Relaxed structures from a DFT study of S substituting for Si at the (131) twin boundary in C54 TiSi2

They can include metastable forms and reference structures, such as a clean host or a free molecule. Learned potentials proposed many of the starting structures, and made any amorphous part.

A periodic cell (SSi95Ti48), relaxed in r2SCAN with the first 24 atoms held:
144
Lattice="6.2638 7.4844 0 -3.5063 7.4844 0 0 0 27.4326" pbc="T T T"
Ti 1.402 2.964 0.413
Si 0.336 5.353 0.404
Si -0.906 8.06 0.448
Si 3.979 8.061 0.448
Ti 2.78 10.448 0.413
Si 1.715 12.837 0.404
Si 0.205 0.773 0.925
Si 1.583 8.257 0.925
Ti -2.142 5.871 0.962
Ti 2.743 5.87 0.962
Si -1.057 3.393 1.124
Si 0.322 10.877 1.124
Si 1.327 4.375 25.55
Ti 0.109 6.912 25.626
Ti 4.994 6.912 25.626
Si 2.706 11.86 25.55
Si -0.995 9.371 25.68
Si 3.89 9.371 25.68
Si -2.344 6.435 25.895
Si 2.541 6.435 25.895
Si 0.037 1.687 26.008
Si 1.417 9.171 26.008
Ti -1.098 4.062 26.09
Ti 0.281 11.545 26.09
Ti 0.247 6.975 2.624
Ti 5.133 6.975 2.624
Si 1.448 4.502 2.731
Si -0.927 9.432 2.664
Si 3.959 9.432 2.665
Si 2.828 11.988 2.732
Ti 0.145 2.377 3.232
Si -1.001 4.833 3.228
Si 3.883 4.833 3.225
Ti 1.524 9.862 3.231
Si -2.2 7.37 3.292
Si 2.685 7.369 3.292
Ti 2.599 3.521 4.986
Si 1.421 5.993 4.961
Si 0.265 8.524 5.005
Si 5.151 8.524 5.01
Ti 3.978 11.007 4.99
Si 2.8 13.482 4.96
Ti -1.023 6.387 5.535
Ti 3.861 6.385 5.535
Si -2.183 8.859 5.5
Si 2.704 8.86 5.497
Si 0.157 3.905 5.566
Si 1.537 11.392 5.562
Si -1.117 2.51 7.207
Ti 1.435 7.51 7.25
Si 0.26 9.998 7.204
Si 2.59 5.045 7.292
Si -2.289 5.051 7.297
Ti -3.451 7.522 7.264
Ti 1.322 2.904 7.83
Si 0.15 5.39 7.802
Si -1.003 7.922 7.847
Ti 2.699 10.397 7.826
Si 1.512 12.87 7.778
Si 3.872 7.913 7.852
Ti -1.111 4.041 9.527
Si 2.609 6.513 9.518
Si -2.259 6.567 9.523
Si 1.41 9.003 9.482
Si 0.034 1.566 9.564
Ti 0.287 11.503 9.568
Si -1.045 9.366 10.039
Si 3.853 9.375 10.004
Si 2.749 12.007 10.044
Si 1.338 4.427 10.123
Ti 5.043 6.906 10.137
Ti 0.168 6.906 10.164
S 1.383 10.566 11.739
Si 0.045 3.127 11.842
Ti -2.256 8.077 11.908
Ti 2.621 8.134 11.896
Si -1.138 5.598 11.969
Si 3.724 5.732 11.995
Si 5.08 8.564 12.163
Si 1.33 5.815 12.299
Si 0.175 8.458 12.271
Ti 3.757 10.907 12.349
Si 2.715 13.325 12.275
Ti 2.537 3.452 12.354
Si 1.051 2.144 14.114
Ti -0.025 4.52 14.128
Ti 1.35 11.975 14.059
Si -1.236 6.895 14.177
Si 3.647 6.932 14.182
Si 2.438 9.541 14.245
Si 2.536 14.182 14.646
Si 1.161 6.685 14.692
Ti 0.006 9.072 14.721
Ti 4.917 9.097 14.675
Si 2.442 4.064 14.835
Si 3.804 11.565 14.822
Ti -2.381 7.987 16.342
Si -1.203 5.518 16.391
Si 3.69 5.52 16.372
Ti 2.507 7.972 16.373
Si -0.072 2.976 16.452
Si 1.303 10.46 16.462
Si 3.754 10.132 16.944
Ti 1.237 5.1 16.953
Si 0.06 7.59 17.026
Si 4.958 7.59 17.013
Si -1.134 10.13 16.957
Ti 2.614 12.584 16.951
Si -0.04 1.491 18.683
Ti -1.22 3.96 18.704
Si -2.394 6.444 18.73
Si 2.489 6.442 18.733
Si 1.335 8.974 18.688
Ti 0.16 11.448 18.708
Si 0.054 6.104 19.232
Si 4.939 6.109 19.223
Si 1.223 3.579 19.294
Ti -1.104 8.582 19.261
Ti 3.782 8.582 19.256
Si 2.602 11.064 19.291
Si 2.502 4.984 20.935
Si 3.881 12.469 20.929
Ti 1.323 7.453 20.984
Ti 6.209 7.455 20.98
Si 0.161 9.929 21.016
Si 5.045 9.929 21.013
Si 1.23 2.1 21.519
Si 2.608 9.584 21.519
Ti 1.441 12.07 21.55
Ti 0.062 4.585 21.553
Si -1.117 7.063 21.587
Si 3.769 7.063 21.584
Ti 2.502 3.456 23.245
Si 0.156 8.459 23.25
Si 5.041 8.459 23.248
Ti 3.88 10.94 23.244
Si 1.351 5.943 23.279
Si 2.728 13.428 23.277
Si 0.056 3.07 23.838
Si -1.082 5.586 23.775
Si 3.804 5.586 23.774
Si 1.435 10.554 23.838
Ti -2.281 8.083 23.869
Ti 2.605 8.083 23.868

A slab (SSi95Ti48), relaxed in r2SCAN with the first 24 atoms held:
144
Lattice="6.2638 7.4844 0 -3.5063 7.4844 0 0 0 38.73" pbc="T T F"
Si 1.315 4.378 17.936
Si 2.694 11.862 17.936
Ti 0.093 6.913 18.009
Ti 4.978 6.913 18.009
Si -1.007 9.375 18.069
Si 3.877 9.375 18.069
Si -2.359 6.437 18.291
Si 2.526 6.437 18.291
Si 0.026 1.689 18.4
Si 1.405 9.173 18.4
Ti -1.11 4.064 18.481
Ti 0.269 11.548 18.481
Ti 1.395 2.971 20.236
Si 0.334 5.364 20.227
Ti 2.774 10.455 20.236
Si 1.713 12.848 20.227
Si -0.907 8.068 20.274
Si 3.978 8.069 20.274
Si 0.205 0.783 20.758
Ti -2.143 5.876 20.789
Ti 2.742 5.876 20.789
Si 1.584 8.267 20.758
Si -1.062 3.403 20.951
Si 0.317 10.887 20.951
Si 1.091 1.935 6.496
Ti -0.035 4.475 6.539
Si -1.269 6.989 6.534
Si 3.616 6.989 6.534
Si 2.47 9.419 6.496
Ti 1.343 11.959 6.539
Si 1.171 6.691 7.027
Si 2.55 14.175 7.027
Si 2.393 4.011 7.105
Ti 0.052 9.141 7.096
Ti 4.937 9.141 7.096
Si 3.772 11.495 7.105
Si -1.225 5.548 8.695
Si 3.66 5.548 8.695
Si -0.028 2.967 8.813
Ti -2.411 7.975 8.791
Ti 2.474 7.975 8.791
Si 1.351 10.452 8.813
Ti 1.214 5.13 9.307
Si -1.109 10.134 9.294
Si 3.776 10.134 9.293
Ti 2.593 12.614 9.307
Si 0.036 7.597 9.37
Si 4.921 7.597 9.37
Si -0.064 1.494 11.052
Ti -1.229 3.973 11.074
Si -2.405 6.454 11.096
Si 2.48 6.454 11.096
Si 1.315 8.979 11.052
Ti 0.15 11.457 11.074
Si 0.041 6.115 11.611
Si 4.926 6.115 11.611
Ti -1.123 8.591 11.65
Ti 3.762 8.591 11.649
Si 1.214 3.588 11.654
Si 2.593 11.072 11.654
Si 2.489 4.987 13.309
Si 3.867 12.472 13.309
Ti 1.313 7.462 13.362
Ti 6.198 7.462 13.362
Si 0.149 9.935 13.395
Si 5.034 9.935 13.394
Si 1.215 2.11 13.899
Ti 0.05 4.591 13.931
Si 2.594 9.594 13.899
Ti 1.428 12.075 13.931
Si -1.128 7.067 13.967
Si 3.757 7.067 13.967
Ti 2.49 3.461 15.626
Si 0.142 8.467 15.631
Si 5.027 8.467 15.632
Ti 3.869 10.945 15.626
Si 1.338 5.949 15.657
Si 2.717 13.433 15.658
Si 0.044 3.075 16.224
Si -1.096 5.59 16.16
Si 3.789 5.59 16.16
Si 1.422 10.56 16.224
Ti -2.294 8.087 16.256
Ti 2.591 8.087 16.256
Ti 0.245 6.983 22.451
Ti 5.132 6.984 22.456
Si -0.929 9.441 22.495
Si 3.956 9.443 22.5
Si 1.447 4.51 22.562
Si 2.826 11.996 22.564
Ti 0.143 2.383 23.065
Si -1.002 4.841 23.063
Si 3.884 4.841 23.06
Si -2.203 7.378 23.126
Si 2.683 7.376 23.12
Ti 1.521 9.868 23.06
Ti 2.596 3.525 24.818
Si 1.42 5.999 24.794
Si 0.265 8.531 24.842
Si 5.152 8.532 24.848
Ti 3.974 11.011 24.823
Si 2.8 13.48 24.794
Si -2.178 8.865 25.346
Si 2.705 8.866 25.339
Si 0.155 3.91 25.412
Ti -1.021 6.391 25.372
Ti 3.863 6.39 25.366
Si 1.531 11.395 25.409
Si -1.12 2.518 27.072
Si 2.588 5.049 27.121
Si -2.289 5.053 27.127
Ti -3.453 7.531 27.091
Ti 1.424 7.526 27.087
Si 0.254 9.996 27.062
Si 0.147 5.389 27.642
Si 1.529 12.88 27.631
Ti 1.329 2.906 27.682
Si -1.015 7.918 27.709
Si 3.865 7.921 27.693
Ti 2.697 10.397 27.667
Ti -1.105 4.047 29.424
Si -2.289 6.511 29.381
Si 2.586 6.5 29.352
Si 1.436 9.03 29.39
Ti 0.237 11.552 29.394
Si 0.057 1.594 29.475
Ti 5.028 6.918 29.914
Si -0.964 9.364 29.946
Si 3.858 9.377 29.923
Si 1.315 4.443 30.048
Ti 0.161 6.893 29.971
Si 2.709 11.981 30.005
Si 0.018 2.943 31.719
Si -1.206 5.578 31.721
Si 3.72 5.604 31.687
Ti 2.557 8.037 31.659
Ti -2.295 8.051 31.672
Ti 2.648 3.292 32.148
Ti 3.69 10.829 32.139
Si 4.991 8.325 32.228
Si 2.591 13.359 32.192
Si 1.304 5.795 32.268
Si 0.081 7.904 32.499
S 1.437 9.92 32.837

A slab (SSi95Ti48), relaxed in r2SCAN with the first 24 atoms held:
144
Lattice="6.2638 7.4844 0 -3.5063 7.4844 0 0 0 38.73" pbc="T T F"
Si 1.315 4.378 17.936
Si 2.694 11.862 17.936
Ti 0.093 6.913 18.009
Ti 4.978 6.913 18.009
Si -1.007 9.375 18.069
Si 3.877 9.375 18.069
Si -2.359 6.437 18.291
Si 2.526 6.437 18.291
Si 0.026 1.689 18.4
Si 1.405 9.173 18.4
Ti -1.11 4.064 18.481
Ti 0.269 11.548 18.481
Ti 1.395 2.971 20.236
Si 0.334 5.364 20.227
Ti 2.774 10.455 20.236
Si 1.713 12.848 20.227
Si -0.907 8.068 20.274
Si 3.978 8.069 20.274
Si 0.205 0.783 20.758
Ti -2.143 5.876 20.789
Ti 2.742 5.876 20.789
Si 1.584 8.267 20.758
Si -1.062 3.403 20.951
Si 0.317 10.887 20.951
Si 1.1 1.936 6.497
Ti -0.027 4.476 6.54
Si -1.26 6.99 6.535
Si 3.625 6.99 6.535
Si 2.479 9.421 6.496
Ti 1.352 11.961 6.54
Si 1.18 6.692 7.027
Si 2.558 14.176 7.027
Si 2.401 4.012 7.106
Ti 0.061 9.142 7.097
Ti 4.946 9.142 7.097
Si 3.78 11.496 7.106
Si -1.217 5.549 8.696
Si 3.668 5.549 8.696
Si -0.02 2.968 8.814
Ti -2.403 7.976 8.792
Ti 2.482 7.976 8.792
Si 1.358 10.453 8.814
Ti 1.222 5.13 9.307
Si -1.101 10.135 9.294
Si 3.783 10.135 9.294
Ti 2.601 12.615 9.307
Si 0.044 7.598 9.37
Si 4.929 7.598 9.37
Si -0.058 1.495 11.053
Ti -1.222 3.974 11.075
Si -2.398 6.454 11.097
Si 2.487 6.455 11.097
Si 1.321 8.98 11.053
Ti 0.157 11.458 11.075
Si 0.047 6.115 11.612
Si 4.932 6.115 11.612
Ti -1.117 8.592 11.65
Ti 3.768 8.592 11.65
Si 1.22 3.589 11.654
Si 2.599 11.073 11.654
Si 2.493 4.988 13.309
Si 3.872 12.472 13.309
Ti 1.318 7.462 13.362
Ti 6.203 7.462 13.362
Si 0.153 9.936 13.395
Si 5.038 9.936 13.395
Si 1.22 2.11 13.899
Ti 0.054 4.591 13.931
Si 2.598 9.594 13.899
Ti 1.433 12.076 13.931
Si -1.124 7.067 13.967
Si 3.761 7.067 13.967
Ti 2.492 3.461 15.627
Si 0.145 8.467 15.632
Si 5.029 8.467 15.632
Ti 3.871 10.945 15.627
Si 1.341 5.949 15.658
Si 2.72 13.433 15.658
Si 0.045 3.076 16.224
Si -1.094 5.59 16.159
Si 3.792 5.59 16.16
Si 1.424 10.56 16.224
Ti -2.291 8.087 16.256
Ti 2.593 8.087 16.256
Ti 0.245 6.982 22.457
Ti 5.13 6.983 22.454
Si -0.931 9.442 22.498
Si 3.952 9.441 22.495
Si 1.445 4.512 22.564
Si 2.822 11.994 22.56
Ti 0.14 2.383 23.06
Si -1.006 4.84 23.06
Si 3.881 4.841 23.06
Si -2.204 7.377 23.121
Si 2.682 7.375 23.124
Ti 1.519 9.868 23.063
Ti 2.592 3.525 24.819
Si 1.419 5.998 24.794
Si 0.26 8.534 24.845
Si 5.145 8.526 24.839
Ti 3.971 11.006 24.82
Si 2.796 13.48 24.788
Si -2.188 8.869 25.339
Si 2.699 8.863 25.341
Si 0.151 3.911 25.409
Ti -1.026 6.396 25.37
Ti 3.86 6.39 25.379
Si 1.53 11.396 25.407
Si -1.115 2.511 27.058
Si -2.297 5.048 27.114
Si 2.591 5.065 27.141
Ti -3.461 7.517 27.079
Ti 1.426 7.525 27.095
Si 0.259 10.005 27.059
Si 0.146 5.399 27.629
Si 1.519 12.867 27.624
Ti 1.324 2.928 27.677
Si -1.022 7.931 27.68
Si 3.864 7.91 27.697
Ti 2.707 10.39 27.664
Si -2.298 6.528 29.324
Si 0.066 1.575 29.445
Ti -1.11 4.032 29.382
Si 2.572 6.523 29.397
Si 1.434 9.068 29.438
Ti 0.267 11.531 29.418
Ti 5.036 6.917 29.944
Si -0.981 9.388 29.909
Si 3.884 9.371 29.923
Si 1.324 4.454 29.995
Ti 0.118 6.935 29.965
Si 2.734 11.955 30.012
Si -1.291 5.532 31.557
Ti -2.24 8.033 31.636
Si 0.083 3.019 31.709
Si 4.01 5.468 31.656
Ti 2.629 7.957 31.683
Si 1.497 10.449 31.693
Ti 2.542 3.45 32.184
Si 5.074 8.441 32.162
Si 0.151 8.522 32.167
Ti 3.907 10.873 32.203
Si 2.731 13.463 32.329
S 2.379 5.793 33.02

A slab (SSi95Ti48), relaxed in r2SCAN with the first 24 atoms held:
144
Lattice="6.2638 7.4844 0 -3.5063 7.4844 0 0 0 38.73" pbc="T T F"
Si 1.315 4.378 17.936
Si 2.694 11.862 17.936
Ti 0.093 6.913 18.009
Ti 4.978 6.913 18.009
Si -1.007 9.375 18.069
Si 3.877 9.375 18.069
Si -2.359 6.437 18.291
Si 2.526 6.437 18.291
Si 0.026 1.689 18.4
Si 1.405 9.173 18.4
Ti -1.11 4.064 18.481
Ti 0.269 11.548 18.481
Ti 1.395 2.971 20.236
Si 0.334 5.364 20.227
Ti 2.774 10.455 20.236
Si 1.713 12.848 20.227
Si -0.907 8.068 20.274
Si 3.978 8.069 20.274
Si 0.205 0.783 20.758
Ti -2.143 5.876 20.789
Ti 2.742 5.876 20.789
Si 1.584 8.267 20.758
Si -1.062 3.403 20.951
Si 0.317 10.887 20.951
S 0.972 2.11 6.287
Si -1.193 6.761 6.485
Si 3.583 7.012 6.536
Si 2.425 9.406 6.515
Ti 1.328 11.936 6.53
Ti 0.005 4.434 6.626
Si 1.178 6.724 7.042
Si 2.51 14.062 7.04
Ti -0.09 9.128 7.059
Ti 5.001 9.133 7.1
Si 3.773 11.472 7.073
Si 2.443 4.144 7.185
Ti -2.412 8.037 8.603
Si -1.235 5.564 8.7
Si 3.682 5.571 8.743
Ti 2.483 7.976 8.812
Si 1.322 10.43 8.783
Si -0.102 2.999 8.929
Ti 1.211 5.131 9.331
Si -1.124 10.148 9.305
Si 3.745 10.132 9.313
Ti 2.593 12.586 9.317
Si 0.014 7.606 9.357
Si 4.959 7.612 9.358
Si 1.314 8.971 11.047
Si -0.054 1.486 11.071
Ti -1.233 3.97 11.083
Si -2.408 6.461 11.085
Si 2.481 6.452 11.108
Ti 0.146 11.455 11.067
Si 0.037 6.121 11.608
Si 4.93 6.112 11.606
Ti 3.768 8.585 11.644
Si 1.214 3.583 11.661
Ti -1.121 8.59 11.651
Si 2.587 11.06 11.656
Si 2.489 4.991 13.311
Si 3.867 12.476 13.302
Ti 1.311 7.461 13.363
Ti 6.198 7.461 13.36
Si 0.149 9.936 13.395
Si 5.034 9.932 13.396
Si 1.217 2.105 13.905
Ti 0.049 4.592 13.932
Si 2.596 9.591 13.896
Ti 1.429 12.075 13.93
Si -1.129 7.067 13.966
Si 3.756 7.07 13.966
Ti 2.49 3.462 15.626
Si 0.143 8.466 15.633
Si 5.027 8.466 15.633
Ti 3.868 10.947 15.623
Si 1.339 5.947 15.659
Si 2.718 13.434 15.655
Si 0.043 3.075 16.224
Si -1.095 5.591 16.16
Si 3.79 5.59 16.16
Si 1.423 10.559 16.224
Ti -2.294 8.087 16.257
Ti 2.591 8.087 16.256
Ti 0.247 6.984 22.455
Ti 5.132 6.984 22.455
Si -0.931 9.443 22.499
Si 3.954 9.443 22.499
Si 1.446 4.513 22.565
Si 2.825 11.997 22.565
Ti 0.142 2.383 23.06
Si -1.002 4.841 23.061
Si 3.883 4.841 23.061
Si -2.202 7.376 23.122
Si 2.683 7.376 23.122
Ti 1.521 9.868 23.061
Ti 2.594 3.526 24.824
Si 1.421 5.994 24.792
Si 0.266 8.531 24.841
Si 5.151 8.531 24.841
Ti 3.972 11.011 24.824
Si 2.8 13.479 24.792
Si -2.18 8.864 25.339
Si 2.705 8.864 25.339
Si 0.153 3.911 25.411
Ti -1.021 6.394 25.376
Ti 3.864 6.394 25.376
Si 1.532 11.395 25.411
Si -1.116 2.518 27.072
Si -2.292 5.048 27.125
Si 2.593 5.048 27.125
Ti -3.456 7.524 27.082
Ti 1.429 7.524 27.082
Si 0.263 10.002 27.072
Si 0.149 5.389 27.642
Si 1.528 12.873 27.642
Ti 1.329 2.906 27.659
Si -1.017 7.915 27.688
Si 3.868 7.915 27.688
Ti 2.708 10.39 27.659
Si 0.066 1.584 29.441
Ti -1.116 4.066 29.435
Si -2.295 6.534 29.37
Si 2.59 6.534 29.37
Si 1.444 9.068 29.441
Ti 0.263 11.55 29.435
Ti 0.145 6.908 29.939
Ti 5.03 6.908 29.939
Si -0.979 9.385 29.919
Si 3.906 9.385 29.919
Si 1.332 4.484 30.039
Si 2.711 11.968 30.039
Si 0.066 2.947 31.632
Ti -2.279 8.081 31.644
Ti 2.606 8.082 31.644
Si 1.444 10.431 31.632
Si -1.158 5.635 31.717
Si 3.727 5.635 31.717
Ti 2.522 3.412 32.197
Si 1.285 5.928 32.205
Si 0.14 8.35 32.237
Si 5.025 8.35 32.237
Ti 3.901 10.896 32.197
Si 2.663 13.412 32.205
